Relaxed structures from a DFT study of a free-standing 1.71 nm thick (0001) film of Ru (P63/mmc); 8 atomic layers

They can include metastable forms, forms that only their symmetry keeps from distorting, and reference structures, such as a clean host or a free molecule. Many lattices were held, and may come from another functional.

A film (8 Ru atoms), relaxed in PBEsol:
8
Lattice="2.7087 0 0 1.3543 2.3458 0 0 0 29.9" pbc="T T F"
Ru 2.709 1.564 7.603
Ru 1.354 0.782 9.645
Ru 2.709 1.564 11.764
Ru 1.354 0.782 13.893
Ru 2.709 1.564 16.007
Ru 1.354 0.782 18.136
Ru 2.709 1.564 20.255
Ru 1.354 0.782 22.297

A film (8 Ru atoms), relaxed in r2SCAN:
8
Lattice="2.7087 0 0 1.3543 2.3458 0 0 0 29.9" pbc="T T F"
Ru 2.709 1.564 7.556
Ru 1.354 0.782 9.606
Ru 2.709 1.564 11.746
Ru 1.354 0.782 13.882
Ru 2.709 1.564 16.018
Ru 1.354 0.782 18.154
Ru 2.709 1.564 20.294
Ru 1.354 0.782 22.344
